Relaxed crystal structures

La2Pt2Cd (P4/mbm), relaxed in r2SCAN:
{"group": "P4/mbm", "cell": {"a": 7.91, "c": 3.947}, "sites": [["La", "4g", 0.1717, 0.6717, 0], ["Pt", "4h", 0.369, 0.869, 0.5], ["Cd", "2b", 0, 0, 0.5]]}

La2Pt2Pb (P4/mbm), relaxed in r2SCAN:
{"group": "P4/mbm", "cell": {"a": 8.069, "c": 3.882}, "sites": [["La", "4g", 0.1751, 0.6751, 0], ["Pt", "4h", 0.3739, 0.8739, 0.5], ["Pb", "2b", 0, 0, 0.5]]}

La2Pt2Sn (P4/mbm), relaxed in r2SCAN:
{"group": "P4/mbm", "cell": {"a": 7.925, "c": 3.941}, "sites": [["La", "4g", 0.1758, 0.6758, 0], ["Pt", "4h", 0.3712, 0.8712, 0.5], ["Sn", "2b", 0, 0, 0.5]]}

La2Pt2Sb (P4/mbm), relaxed in r2SCAN:
{"group": "P4/mbm", "cell": {"a": 7.784, "c": 4.089}, "sites": [["La", "4g", 0.1795, 0.6795, 0], ["Pt", "4h", 0.374, 0.874, 0.5], ["Sb", "2b", 0, 0, 0.5]]}

La2Pt2Bi (P4/mbm), relaxed in r2SCAN:
{"group": "P4/mbm", "cell": {"a": 8.126, "c": 3.865}, "sites": [["La", "4g", 0.1752, 0.6752, 0], ["Pt", "4h", 0.377, 0.877, 0.5], ["Bi", "2b", 0, 0, 0.5]]}

La2InGe2 (P4/mbm), relaxed in r2SCAN:
{"group": "P4/mbm", "cell": {"a": 7.728, "c": 4.446}, "sites": [["La", "4g", 0.1809, 0.6809, 0], ["Ge", "4h", 0.3848, 0.8848, 0.5], ["In", "2b", 0, 0, 0.5]]}

La2Pt2Al (P4/mbm), relaxed in r2SCAN:
{"group": "P4/mbm", "cell": {"a": 7.673, "c": 4.043}, "sites": [["La", "4g", 0.174, 0.674, 0], ["Pt", "4h", 0.3642, 0.8642, 0.5], ["Al", "2b", 0, 0, 0.5]]}

La2Pt3 (P4/mbm), relaxed in r2SCAN:
{"group": "P4/mbm", "cell": {"a": 7.647, "c": 3.944}, "sites": [["La", "4g", 0.1778, 0.6778, 0], ["Pt", "4h", 0.3692, 0.8692, 0.5], ["Pt", "2b", 0, 0, 0.5]]}

La2Pt2Sb (Immm), relaxed in r2SCAN:
{"group": "Immm", "cell": {"a": 8.496, "b": 6.351, "c": 4.562}, "sites": [["La", "4f", 0.2055, 0.5, 0], ["Pt", "4h", 0, 0.2875, 0.5], ["Sb", "2a", 0, 0, 0]]}

La2Pt2Sb (C2/c), relaxed in r2SCAN:
{"group": "C2/c", "cell": {"a": 10.248, "b": 5.721, "c": 8.593, "beta": 105.64}, "sites": [["La", "8f", 0.3489, 0.1537, 0.3471], ["Pt", "8f", 0.1351, 0.1333, -0.0051], ["Sb", "4e", 0, 0.1777, 0.25]]}

La2Pt2Sb (Cmmm), relaxed in r2SCAN:
{"group": "Cmmm", "cell": {"a": 4.327, "b": 14.933, "c": 3.908}, "sites": [["La", "4i", 0, 0.1301, 0], ["Pt", "4j", 0, 0.3088, 0.5], ["Sb", "2c", 0.5, 0, 0.5]]}

La2Pt2Sn (Cmmm), relaxed in r2SCAN:
{"group": "Cmmm", "cell": {"a": 4.365, "b": 15.05, "c": 3.842}, "sites": [["La", "4i", 0, 0.1339, 0], ["Pt", "4j", 0, 0.3122, 0.5], ["Sn", "2c", 0.5, 0, 0.5]]}

La2Pt2Sn (Immm), relaxed in r2SCAN:
{"group": "Immm", "cell": {"a": 8.688, "b": 5.965, "c": 4.701}, "sites": [["La", "4f", 0.2027, 0.5, 0], ["Pt", "4h", 0, 0.273, 0.5], ["Sn", "2a", 0, 0, 0]]}

La2Pt2Sn (Cmcm), relaxed in r2SCAN:
{"group": "Cmcm", "cell": {"a": 4.198, "b": 11.782, "c": 10.55}, "sites": [["La", "4a", 0, 0, 0], ["La", "4c", 0, 0.2562, 0.25], ["Pt", "8f", 0, 0.3102, 0.5569], ["Sn", "4c", 0, 0.534, 0.25]]}
